Relaxed structures from a DFT study of Cl on O's site in amorphous InGaZnO4 (cooled at 270 K/ps)

They can include metastable forms and reference structures, such as a clean host or a free molecule. Learned potentials proposed many of the starting structures, and made any amorphous part.

A periodic cell (1 Cl, 24 Ga, 24 In, 95 O and 24 Zn atoms, charge +1), relaxed in r2SCAN:
168
Lattice="13.0612 0 0 0 13.0612 0 0 0 13.0612" pbc="T T T"
In 2.192 12.229 0.043
O 2.167 4.287 0.131
Ga 1.254 2.606 0.211
O 10.638 0.013 0.376
O 9.595 6.14 0.378
In 7.586 7.06 0.543
O 10.76 10.08 0.488
O 12.529 1.935 0.559
Ga 6.569 3.866 0.562
O 3.598 10.879 0.676
Ga 11.717 11.607 0.657
O 8.508 8.936 0.837
In 11.527 6.139 1.107
O 5.783 8.448 1.157
O 7.72 12.167 1.244
O 5.156 4.204 1.666
In 6.931 10.235 1.66
O 11.885 7.995 1.846
In 5.654 0.028 1.942
Ga 11.496 1.056 1.897
O 7.868 3.773 1.869
O 1.691 2.717 2.099
In 3.151 4.432 2.141
O 2.162 12.679 2.084
O 11.408 4.453 2.236
In 10.05 9.106 2.275
O 12.058 12.305 2.386
O 3.401 8.419 2.454
Zn 8.575 0.1 2.617
O 4.335 1.513 2.566
O 9.82 1.622 2.572
Zn 9.647 3.668 2.553
O 6.923 6.663 2.584
O 1.392 5.452 2.725
In 3.367 10.529 2.738
O 5.391 11.189 2.721
Ga 2.567 1.269 2.795
Ga 5.141 7.619 2.762
O 1.142 10.14 2.84
Zn 6.627 4.807 2.996
In 0.095 3.814 3.146
Ga 12.914 8.887 3.082
O 8.241 10.033 3.325
O 4.203 6.137 3.443
O 6.9 0.74 3.5
O 12.313 1.836 3.482
In 0.789 12.054 3.54
In 2.261 7.078 3.799
O 9.528 7.76 3.895
Zn 7.675 7.996 3.9
O 11.423 9.766 3.872
Zn 4.897 2.556 4.122
O 5.846 8.585 4.203
O 3.294 3.665 4.318
O 9.384 12.571 4.348
O 1.71 0.867 4.396
O 0.367 7.713 4.364
Zn 11.04 11.611 4.463
O 2.959 11.434 4.648
O 9.653 3.69 4.678
O 6.203 4.011 4.7
In 9.775 1.542 4.752
Ga 13.027 1.501 5.24
Ga 10.329 8.744 5.221
In 8.057 10.966 5.184
O 12.635 12.547 5.195
Ga 6.529 0.675 5.302
O 0.077 3.585 5.28
In 4.616 5.307 5.381
O 4.781 1.189 5.545
Zn 7.929 3.796 5.617
O 2.736 8.515 5.609
O 2.475 5.882 5.698
O 7.961 1.758 5.937
Zn 11.224 3.837 5.934
O 9.949 10.428 5.923
In 2.996 0.197 6.019
Ga 5.723 8.586 6.048
In 2.075 3.78 6.092
Zn 12.814 8.14 6.109
Ga 3.044 10.24 6.063
O 11.303 1.745 6.198
O 6.788 12.173 6.239
O 11.022 7.506 6.307
O 5.804 6.766 6.389
O 7.486 9.173 6.38
O 1.506 1.657 6.742
O 4.737 9.995 6.759
Ga 2.274 7.258 6.866
Zn 0.007 11.685 6.862
O 4.115 4.091 7.091
O 12.386 9.873 7.129
O 1.94 11.429 7.058
O 7.651 4.557 7.431
O 10.644 4.638 7.594
O 0.692 7.431 7.676
Zn 10.484 11.058 7.733
Zn 5.603 11.492 7.665
Zn 5.906 3.692 7.794
Zn 7.964 1.194 7.854
Zn 10.635 6.626 7.907
O 3.979 12.781 7.984
Zn 6.72 6.345 8.102
Ga 8.064 8.831 8.122
O 6.22 1.872 8.214
O 1.443 4.133 8.157
O 11.881 12.402 8.215
In 10.977 1.249 8.312
O 9.221 12.886 8.32
Cl 3.862 7.065 8.392
O 8.777 7.119 8.383
Ga 1.241 2.147 8.558
Ga 9.103 4.249 8.594
O 12.507 2.601 8.739
Ga 4.653 1.239 8.796
Zn 12.539 4.526 8.751
In 0.337 9.229 8.774
O 9.168 10.089 8.789
O 9.249 2.434 8.921
O 6.494 8.277 9.005
In 3.336 4.57 9.113
O 2.406 9.458 9.16
In 2.352 11.624 9.165
O 3.192 2.399 9.291
O 5.511 4.896 9.369
O 1.342 0.513 9.534
O 11.719 6.105 9.496
O 6.264 11.531 9.463
In 8.295 11.726 9.816
O 0.404 10.984 10.137
Zn 12.642 12.735 10.083
O 8.619 5.007 10.248
Zn 8.883 6.999 10.361
In 2.642 7.804 10.525
O 4.942 0.835 10.57
O 2.14 5.735 10.554
O 11.328 0.958 10.687
O 0.091 8.411 10.693
Zn 9.353 1.788 10.811
Zn 6.642 4.659 10.835
Ga 6.128 8.53 10.809
Zn 2.827 1.126 10.858
Ga 11.913 7.09 11.012
O 3.049 11.983 11.107
O 8.008 0.472 11.251
O 10.345 8.006 11.273
In 5.114 11.796 11.264
O 4.558 7.689 11.395
O 0.35 3.281 11.575
O 7.715 7.957 11.577
O 8.958 10.935 11.599
Ga 6.347 1.219 11.737
Ga 0.693 9.921 11.675
Ga 11.827 2.306 11.908
Ga 1.093 4.998 11.886
O 5.759 10.001 11.914
O 6.568 2.96 12.019
O 10.157 3.085 11.98
Zn 9.239 4.718 12.227
O 2.148 8.942 12.216
Ga 9.466 9.323 12.265
O 12.675 6.06 12.371
O 2.231 1.194 12.64
O 7.09 5.331 12.592
Zn 8.919 12.466 12.794
O 5.544 0.079 12.927
O 0.288 11.276 12.867
In 4.112 9.014 13.039

A periodic cell (1 Cl, 24 Ga, 24 In, 95 O and 24 Zn atoms, charge +1), relaxed in HSE06:
168
Lattice="13.0612 0 0 0 13.0612 0 0 0 13.0612" pbc="T T T"
In 2.183 12.234 0.031
O 2.137 4.303 0.146
Ga 1.243 2.613 0.209
O 9.577 6.145 0.375
O 10.64 13.058 0.4
In 7.571 7.079 0.531
O 10.761 10.076 0.5
O 12.515 1.949 0.56
Ga 6.585 3.868 0.619
O 3.524 10.843 0.671
Ga 11.727 11.598 0.666
O 8.5 8.943 0.841
In 11.493 6.135 1.109
O 5.749 8.495 1.156
O 7.717 12.155 1.26
O 5.14 4.209 1.679
In 6.928 10.239 1.708
In 5.646 0.031 1.933
Ga 11.503 1.055 1.902
O 7.866 3.814 1.933
O 11.875 7.975 1.859
O 1.696 2.723 2.094
In 3.145 4.432 2.149
O 2.151 12.695 2.062
O 11.417 4.474 2.264
In 10.05 9.09 2.268
O 12.071 12.307 2.389
O 4.334 1.514 2.55
O 3.38 8.415 2.531
Zn 8.574 0.108 2.623
O 9.836 1.622 2.597
Zn 9.652 3.675 2.602
O 6.899 6.702 2.562
In 3.345 10.512 2.726
O 5.352 11.2 2.677
Ga 2.568 1.271 2.782
O 1.414 5.442 2.764
Ga 5.121 7.648 2.769
O 1.122 10.158 2.813
Zn 6.586 4.854 3.014
Ga 12.92 8.887 3.066
In 0.103 3.817 3.153
O 8.259 10.035 3.333
O 6.892 0.726 3.486
O 12.34 1.839 3.476
O 4.223 6.144 3.47
In 0.804 12.062 3.528
In 2.274 7.063 3.837
O 9.527 7.756 3.889
Zn 7.674 8.002 3.878
O 11.421 9.754 3.851
Zn 4.877 2.551 4.127
O 5.858 8.637 4.179
O 3.284 3.667 4.334
O 1.725 0.856 4.384
O 0.406 7.757 4.365
Zn 11.065 11.607 4.434
O 9.403 12.564 4.35
O 2.943 11.416 4.639
O 9.645 3.67 4.711
O 6.188 4.021 4.709
In 9.777 1.528 4.765
Ga 13.037 1.497 5.231
Ga 10.36 8.726 5.196
In 8.105 10.967 5.189
O 12.657 12.533 5.187
Ga 6.526 0.653 5.286
O 0.082 3.584 5.281
In 4.598 5.288 5.396
O 4.772 1.142 5.502
Zn 7.896 3.745 5.618
O 2.478 5.889 5.724
O 2.771 8.505 5.657
O 7.959 1.734 5.921
Zn 11.223 3.818 5.949
O 9.976 10.397 5.918
In 2.995 0.188 6.01
Ga 5.724 8.64 6.014
In 2.069 3.789 6.105
Zn 12.865 8.132 6.125
Ga 3.05 10.241 6.061
O 11.305 1.728 6.19
O 6.805 12.154 6.204
O 5.823 6.805 6.305
O 11.07 7.504 6.283
O 7.496 9.187 6.378
O 1.493 1.64 6.717
O 4.746 10.022 6.749
Ga 2.347 7.254 6.92
Zn 0.027 11.692 6.868
O 4.085 4.111 7.103
O 1.956 11.421 7.065
O 12.409 9.87 7.174
O 7.633 4.558 7.45
O 10.619 4.64 7.604
Zn 7.049 6.452 7.74
O 0.747 7.439 7.69
Zn 10.582 10.962 7.728
Zn 5.616 11.524 7.652
Zn 7.937 1.223 7.863
Zn 5.856 3.744 7.906
Zn 10.68 6.624 7.886
O 3.979 12.78 7.985
O 6.173 1.874 8.12
Ga 8.072 8.93 8.13
O 1.411 4.099 8.16
O 11.873 12.396 8.21
In 10.953 1.228 8.306
O 8.82 7.198 8.33
O 9.206 12.941 8.343
Cl 3.951 6.976 8.416
Ga 1.213 2.098 8.531
Ga 9.097 4.25 8.624
O 12.485 2.567 8.725
Ga 4.645 1.248 8.794
Zn 12.524 4.496 8.778
In 0.374 9.209 8.797
O 9.206 10.137 8.8
O 9.24 2.451 8.93
O 6.535 8.336 8.982
In 3.253 4.503 9.166
O 2.434 9.427 9.164
In 2.358 11.609 9.166
O 3.129 2.334 9.262
O 6.311 11.591 9.442
O 1.316 0.473 9.508
O 11.714 6.1 9.502
O 5.295 4.576 9.584
In 8.332 11.766 9.824
O 0.442 10.97 10.133
Zn 12.635 12.719 10.072
O 8.557 5.045 10.234
Zn 8.842 7.023 10.34
In 2.692 7.772 10.506
O 4.973 0.879 10.568
O 2.091 5.744 10.559
O 11.33 0.955 10.703
O 0.028 8.438 10.703
Zn 2.8 1.107 10.84
Zn 9.363 1.784 10.817
Ga 6.126 8.535 10.769
Zn 6.567 4.649 10.906
Ga 11.886 7.096 11.014
O 3.072 12.01 11.088
In 5.135 11.838 11.21
O 8.019 0.472 11.271
O 10.312 8.002 11.269
O 4.582 7.673 11.384
O 0.331 3.304 11.585
O 7.683 7.96 11.578
O 8.962 10.933 11.595
Ga 0.704 9.903 11.673
Ga 6.361 1.223 11.764
O 5.703 10.018 11.824
Ga 11.82 2.316 11.909
Ga 1.063 5.02 11.91
O 10.162 3.115 11.954
O 6.654 2.931 12.113
Zn 9.202 4.724 12.217
O 2.161 8.909 12.172
Ga 9.468 9.33 12.273
O 12.639 6.072 12.381
O 2.192 1.191 12.618
O 7.074 5.333 12.631
Zn 8.918 12.45 12.81
O 5.549 0.058 12.919
O 0.288 11.265 12.854
In 4.131 9.049 12.975

A periodic cell (1 Cl, 24 Ga, 24 In, 95 O and 24 Zn atoms, charge -1), relaxed in r2SCAN:
168
Lattice="13.0612 0 0 0 13.0612 0 0 0 13.0612" pbc="T T T"
In 2.212 12.02 0.025
O 9.49 6.022 0.207
Ga 1.22 2.431 0.307
O 1.953 4.165 0.313
O 10.508 0.014 0.405
In 7.533 7.005 0.461
O 10.732 10.077 0.504
O 12.497 1.801 0.577
Ga 6.476 3.91 0.595
Ga 11.648 11.642 0.627
O 8.495 8.855 0.828
O 3.988 11.199 0.904
In 11.446 6.076 0.989
O 5.715 8.545 1.14
O 7.68 12.051 1.256
O 7.895 3.991 1.761
O 11.836 7.897 1.771
In 6.925 10.17 1.795
Ga 11.407 1.006 1.916
O 5.137 3.857 1.858
In 5.513 12.9 1.868
O 1.903 12.603 2.02
O 11.368 4.415 2.143
O 1.61 2.65 2.206
In 3.099 4.434 2.207
In 10.033 9.041 2.244
O 11.96 12.253 2.405
O 9.719 1.625 2.54
Zn 9.608 3.651 2.543
O 6.872 6.658 2.481
Zn 8.451 0.125 2.583
O 4.191 1.27 2.57
O 3.386 8.44 2.568
O 1.086 10.073 2.649
Ga 5.094 7.593 2.691
Ga 2.427 1.125 2.755
O 1.364 5.442 2.851
In 3.471 10.496 2.888
Zn 6.632 4.828 3.018
Ga 12.905 8.812 2.97
O 5.523 11.151 3.047
In 0.031 3.817 3.139
O 6.784 0.832 3.372
O 4.198 6.098 3.423
O 8.296 9.929 3.373
O 12.161 1.841 3.504
In 0.759 11.88 3.6
O 9.532 7.627 3.839
O 11.414 9.691 3.793
Zn 4.913 2.518 3.9
In 2.277 7.1 3.881
Zn 7.686 7.907 3.891
O 5.87 8.44 4.178
O 0.372 7.749 4.335
Zn 10.976 11.569 4.307
O 9.314 12.542 4.293
O 1.61 0.807 4.395
O 3.33 3.652 4.364
O 9.677 3.671 4.638
In 9.804 1.505 4.716
O 6.218 4.039 4.698
O 2.774 11.31 4.678
Ga 10.355 8.654 5.127
Ga 6.532 0.67 5.194
Ga 12.99 1.465 5.201
In 8.062 10.913 5.211
O 12.52 12.498 5.152
O 0.04 3.583 5.259
In 4.59 5.26 5.375
O 4.798 1.227 5.459
Zn 7.952 3.766 5.586
O 2.793 8.526 5.669
O 2.487 5.885 5.755
In 3.015 0.293 5.949
O 7.967 1.741 5.854
Zn 11.209 3.829 5.934
O 9.97 10.322 5.865
Ga 5.604 8.657 5.984
In 2.027 3.808 6.097
Zn 12.887 8.193 6.094
O 11.296 1.723 6.197
O 11.112 7.472 6.221
O 6.836 12.211 6.183
O 7.43 9.086 6.344
Ga 2.909 10.268 6.356
O 5.358 6.903 6.547
O 4.773 10.178 6.587
O 1.519 1.759 6.726
Ga 2.416 7.269 6.949
Zn 13.019 11.727 6.859
O 1.854 11.892 6.933
O 4.117 4.161 7.182
O 12.477 9.852 7.206
O 7.72 4.541 7.342
O 10.69 4.693 7.583
O 0.729 7.397 7.614
Zn 5.63 11.579 7.608
Zn 10.664 10.727 7.699
Zn 7.93 1.327 7.819
Zn 5.972 3.895 7.8
Zn 10.782 6.697 7.885
O 4.065 12.89 7.962
Ga 8.071 8.737 8.057
O 6.214 2.046 8.184
O 1.386 4.152 8.193
O 2.539 9.839 8.235
O 11.793 12.311 8.235
In 10.947 1.187 8.29
O 9.146 13.023 8.326
Zn 5.735 6.689 8.429
O 8.995 7.2 8.433
Ga 9.099 4.34 8.538
Ga 1.198 2.159 8.554
O 12.45 2.571 8.727
Zn 12.486 4.5 8.723
O 9.129 10.093 8.674
Ga 4.682 1.356 8.791
In 0.639 9.136 8.772
O 9.281 2.528 8.903
Cl 3.4 7.2 8.935
O 6.489 8.373 9.046
In 2.409 11.816 9.031
In 3.28 4.542 9.154
O 3.152 2.381 9.311
O 5.487 5.022 9.447
O 6.32 11.631 9.395
O 11.795 6.134 9.501
O 1.28 0.557 9.551
In 8.357 11.733 9.736
O 0.608 10.936 9.986
Zn 12.659 12.616 10.058
O 8.64 5.048 10.276
Zn 8.985 7.058 10.342
O 5.061 1.031 10.566
O 11.321 0.81 10.663
Zn 9.4 1.726 10.709
O 0.198 8.466 10.75
Zn 2.781 1.146 10.899
Zn 6.734 4.748 10.86
Ga 6.179 8.638 10.861
O 2.549 5.273 10.961
Ga 12.027 7.14 10.995
O 3.155 12.112 11.003
O 8.052 0.465 11.234
In 5.215 11.986 11.175
O 10.433 8.001 11.345
O 4.638 7.807 11.485
O 8.97 10.903 11.54
O 0.374 3.084 11.555
O 7.756 7.952 11.557
Ga 0.645 10.025 11.629
Ga 6.474 1.353 11.725
Ga 11.873 2.106 11.886
O 10.25 2.957 11.922
Ga 1.053 4.793 11.904
O 5.798 10.159 11.851
O 6.843 3.08 12.041
Zn 9.504 4.619 12.041
O 12.664 5.948 12.3
Ga 9.476 9.317 12.278
O 6.297 5.52 12.65
In 3.93 6.102 12.563
O 2.166 9.851 12.562
O 0.057 11.529 12.584
O 2.249 1.072 12.708
Zn 8.824 12.409 12.779
O 5.681 0.205 12.891
In 4.128 9.297 12.946

A periodic cell (1 Cl, 24 Ga, 24 In, 95 O and 24 Zn atoms, charge -1), relaxed in HSE06:
168
Lattice="13.0612 0 0 0 13.0612 0 0 0 13.0612" pbc="T T T"
In 2.198 12.018 0.032
O 9.505 6.004 0.205
Ga 1.214 2.432 0.308
O 1.932 4.166 0.32
O 10.517 0 0.411
In 7.56 6.989 0.465
O 10.711 10.075 0.521
O 12.492 1.811 0.573
Ga 6.477 3.921 0.595
Ga 11.649 11.626 0.638
O 8.493 8.839 0.84
O 3.945 11.196 0.925
In 11.45 6.076 0.984
O 5.689 8.584 1.161
O 7.686 12.034 1.26
O 5.119 3.873 1.835
O 7.881 3.989 1.776
O 11.828 7.887 1.777
In 6.927 10.17 1.81
Ga 11.414 1 1.911
In 5.508 12.904 1.874
O 1.86 12.642 2.001
O 1.624 2.66 2.204
In 3.099 4.441 2.201
O 11.379 4.436 2.155
In 10.03 9.027 2.247
O 11.958 12.249 2.408
Zn 9.61 3.648 2.547
O 6.859 6.666 2.465
Zn 8.456 0.109 2.587
O 4.19 1.264 2.584
O 9.732 1.614 2.556
O 3.374 8.432 2.613
O 1.07 10.079 2.633
Ga 5.084 7.599 2.695
Ga 2.424 1.132 2.755
O 1.379 5.433 2.866
In 3.486 10.476 2.898
Zn 6.589 4.831 3.005
Ga 12.903 8.814 2.962
O 5.514 11.155 3.026
In 0.042 3.82 3.13
O 6.787 0.804 3.371
O 4.202 6.098 3.433
O 8.293 9.924 3.379
O 12.19 1.848 3.471
In 0.776 11.878 3.585
O 9.528 7.629 3.84
O 11.406 9.681 3.783
Zn 4.883 2.513 3.938
In 2.276 7.089 3.894
Zn 7.679 7.898 3.877
O 5.868 8.435 4.183
O 0.386 7.766 4.326
Zn 10.992 11.572 4.282
O 9.322 12.535 4.303
O 1.62 0.808 4.398
O 3.324 3.663 4.379
O 9.663 3.652 4.643
In 9.778 1.496 4.721
O 6.202 4.054 4.701
O 2.768 11.299 4.663
Ga 10.363 8.647 5.117
O 12.542 12.493 5.13
Ga 6.532 0.641 5.187
Ga 12.984 1.461 5.16
O 0.045 3.569 5.245
In 8.085 10.897 5.218
In 4.579 5.266 5.383
O 4.8 1.192 5.458
Zn 7.932 3.756 5.585
O 2.773 8.531 5.687
O 2.482 5.89 5.765
O 7.954 1.724 5.853
Zn 11.206 3.816 5.921
O 9.976 10.306 5.862
In 3.008 0.301 5.956
Ga 5.609 8.658 5.984
In 2.023 3.814 6.097
Zn 12.902 8.187 6.096
O 11.291 1.708 6.167
O 11.126 7.48 6.216
O 6.845 12.185 6.166
O 7.428 9.084 6.353
Ga 2.914 10.27 6.356
O 5.333 6.913 6.553
O 4.772 10.174 6.587
O 1.557 1.773 6.722
Zn 13.031 11.73 6.845
O 1.872 11.89 6.926
Ga 2.425 7.27 6.96
O 4.114 4.184 7.189
O 12.492 9.858 7.213
O 7.721 4.526 7.345
O 10.693 4.689 7.575
O 0.742 7.413 7.625
Zn 5.633 11.581 7.604
Zn 10.677 10.713 7.695
Zn 7.932 1.346 7.829
Zn 5.965 3.897 7.819
Zn 10.781 6.69 7.874
O 4.068 12.894 7.973
Ga 8.072 8.743 8.062
O 6.206 2.046 8.192
O 1.394 4.145 8.191
O 2.544 9.854 8.243
O 11.791 12.325 8.208
In 10.951 1.191 8.268
Zn 5.702 6.71 8.439
O 9.009 7.22 8.437
O 9.145 13.049 8.377
Ga 1.211 2.16 8.538
Ga 9.102 4.34 8.532
O 12.46 2.558 8.691
Zn 12.487 4.492 8.72
O 9.121 10.11 8.661
Ga 4.685 1.353 8.808
In 0.654 9.15 8.768
O 9.301 2.535 8.894
Cl 3.386 7.202 8.954
In 2.418 11.819 9.03
O 6.503 8.369 9.065
In 3.276 4.538 9.16
O 3.164 2.387 9.32
O 6.329 11.642 9.396
O 1.296 0.559 9.528
O 5.476 5.03 9.451
O 11.795 6.129 9.504
In 8.356 11.728 9.742
O 0.614 10.948 9.981
Zn 12.667 12.631 10.021
O 8.634 5.05 10.265
Zn 8.986 7.065 10.343
O 5.073 1.027 10.578
O 11.34 0.821 10.657
Zn 9.419 1.7 10.693
O 0.18 8.486 10.731
Zn 2.776 1.14 10.898
Zn 6.724 4.742 10.862
Ga 6.185 8.639 10.877
O 2.541 5.27 10.957
Ga 12.029 7.145 10.987
O 3.161 12.117 10.996
In 5.212 11.994 11.162
O 8.053 0.467 11.252
O 10.435 7.997 11.356
O 4.644 7.819 11.5
O 8.973 10.891 11.534
O 0.359 3.101 11.557
O 7.763 7.963 11.57
Ga 0.655 10.03 11.616
Ga 6.477 1.342 11.746
O 5.784 10.172 11.833
Ga 11.871 2.114 11.887
O 10.245 2.949 11.915
Ga 1.051 4.799 11.91
Zn 9.504 4.613 12.017
O 6.81 3.074 12.052
O 12.668 5.965 12.302
Ga 9.47 9.31 12.286
O 2.184 9.857 12.528
In 3.913 6.125 12.573
O 0.06 11.496 12.606
O 2.224 1.067 12.699
O 6.336 5.526 12.652
Zn 8.831 12.394 12.781
O 5.681 0.186 12.9
In 4.136 9.325 12.934

A periodic cell (24 Ga, 24 In, 96 O and 24 Zn atoms), relaxed in r2SCAN:
168
Lattice="13.0612 0 0 0 13.0612 0 0 0 13.0612" pbc="T T T"
In 2.195 12.032 0.005
O 2.779 5.17 0.203
O 9.479 6.082 0.222
Ga 1.123 2.096 0.307
O 12.426 1.599 0.521
In 7.497 7.026 0.454
O 10.772 10.098 0.501
O 10.373 13.053 0.481
Ga 6.458 3.902 0.589
Ga 11.621 11.702 0.598
O 8.507 8.883 0.804
In 11.431 6.159 1.025
O 3.903 11.254 0.991
O 5.706 8.546 1.123
O 7.627 12.074 1.273
O 7.924 4.042 1.691
O 11.866 7.97 1.787
In 6.945 10.164 1.808
In 5.513 12.892 1.836
O 1.626 12.97 1.812
O 1.7 2.86 1.896
O 5.177 3.868 1.892
Ga 11.353 0.983 1.955
O 11.351 4.435 2.091
In 3.182 4.548 2.22
In 10.048 9.088 2.253
O 11.91 12.246 2.412
O 4.206 1.286 2.514
O 6.897 6.688 2.478
O 3.392 8.428 2.515
Zn 8.455 0.123 2.599
O 9.719 1.652 2.622
Zn 9.601 3.668 2.559
O 1.141 10.197 2.593
Ga 2.443 1.304 2.682
Ga 5.126 7.618 2.7
O 1.36 5.473 2.811
Ga 12.954 8.931 2.945
Zn 6.702 4.848 3.007
In 3.515 10.455 2.957
O 5.539 11.147 3.039
In 0.031 3.865 3.065
O 6.779 0.856 3.373
O 12.3 1.868 3.389
O 4.22 6.128 3.408
O 8.326 9.963 3.377
In 0.786 12.03 3.488
O 9.567 7.662 3.846
O 11.446 9.743 3.789
Zn 4.959 2.532 3.857
In 2.281 7.119 3.91
Zn 7.721 7.942 3.912
O 5.898 8.496 4.15
O 1.669 0.918 4.305
O 3.314 3.631 4.274
O 0.414 7.861 4.305
Zn 11.01 11.612 4.324
O 9.322 12.566 4.323
O 9.626 3.704 4.65
O 6.233 4.082 4.673
O 2.772 11.374 4.65
In 9.716 1.531 4.796
Ga 10.425 8.679 5.126
O 12.584 12.568 5.123
Ga 6.517 0.68 5.196
Ga 12.989 1.505 5.165
O 13.058 3.636 5.176
In 8.104 10.928 5.244
O 4.793 1.262 5.439
In 4.626 5.299 5.386
Zn 7.91 3.816 5.647
O 2.521 5.896 5.714
O 2.835 8.517 5.684
In 3.011 0.294 5.893
O 7.908 1.787 5.908
In 1.984 3.832 5.947
Zn 11.19 3.899 5.887
O 10.018 10.342 5.869
Ga 5.617 8.694 5.962
Zn 12.961 8.201 6.1
O 11.296 1.783 6.177
O 11.173 7.489 6.221
O 6.851 12.232 6.179
O 7.438 9.114 6.347
Ga 2.92 10.26 6.359
O 5.416 6.946 6.514
O 4.788 10.231 6.539
O 1.449 1.754 6.635
Zn 13.032 11.747 6.838
O 1.884 11.866 6.921
Ga 2.529 7.25 7.031
O 4.23 4.145 7.132
O 12.521 9.871 7.226
O 7.734 4.586 7.414
O 10.719 4.743 7.565
O 0.789 7.402 7.607
Zn 5.626 11.625 7.593
Zn 10.706 10.698 7.718
Zn 7.922 1.421 7.889
Zn 5.983 4.062 7.935
Zn 10.8 6.763 7.901
O 4.08 12.964 7.92
O 1.31 4.161 7.979
Ga 8.025 8.741 8.075
O 2.621 9.796 8.249
O 11.803 12.352 8.219
In 10.983 1.239 8.29
O 6.251 2.203 8.346
O 9.15 0.042 8.351
Ga 1.214 2.176 8.47
O 3.405 6.76 8.524
Zn 5.295 6.946 8.492
O 9.011 7.247 8.46
Ga 9.153 4.389 8.557
O 9.111 10.116 8.646
Ga 4.661 1.466 8.721
Zn 12.5 4.554 8.668
In 0.709 9.113 8.777
O 9.344 2.582 8.924
O 12.494 2.611 8.854
In 3.136 4.699 8.903
In 2.442 11.8 9.005
O 6.409 8.43 9.064
O 3.106 2.478 9.197
O 6.327 11.653 9.381
O 1.318 0.569 9.485
O 11.776 6.145 9.536
In 8.369 11.759 9.708
O 5.287 5.175 9.779
O 0.631 10.948 9.958
Zn 12.699 12.647 10.034
O 8.672 5.07 10.304
Zn 8.976 7.101 10.36
O 4.984 1.064 10.519
O 11.389 0.869 10.695
Zn 9.434 1.735 10.721
O 2.358 5.306 10.737
Zn 2.842 1.149 10.772
Zn 6.827 4.722 10.833
O 0.188 8.494 10.752
Ga 6.119 8.647 10.883
Ga 12.046 7.152 11.021
O 3.155 12.067 10.975
In 5.205 11.988 11.128
O 8.038 0.506 11.205
O 10.427 8.017 11.371
O 4.536 7.832 11.528
O 7.634 7.842 11.548
O 8.921 10.906 11.536
Ga 0.627 10.061 11.611
Ga 6.428 1.37 11.658
In 4.145 5.849 11.745
Ga 11.902 2.204 11.884
O 10.289 3.025 11.896
O 5.712 10.152 11.867
O 6.827 3.086 12.033
O 0.487 3.278 12.024
Zn 9.549 4.678 12.077
Ga 1.242 4.998 12.155
Ga 9.547 9.377 12.303
O 12.738 6.042 12.393
O 0.023 11.578 12.541
O 2.334 1.059 12.571
O 2.128 9.872 12.585
O 6.148 5.515 12.654
O 5.68 0.193 12.835
Zn 8.725 12.424 12.764
In 4.071 9.325 13.013
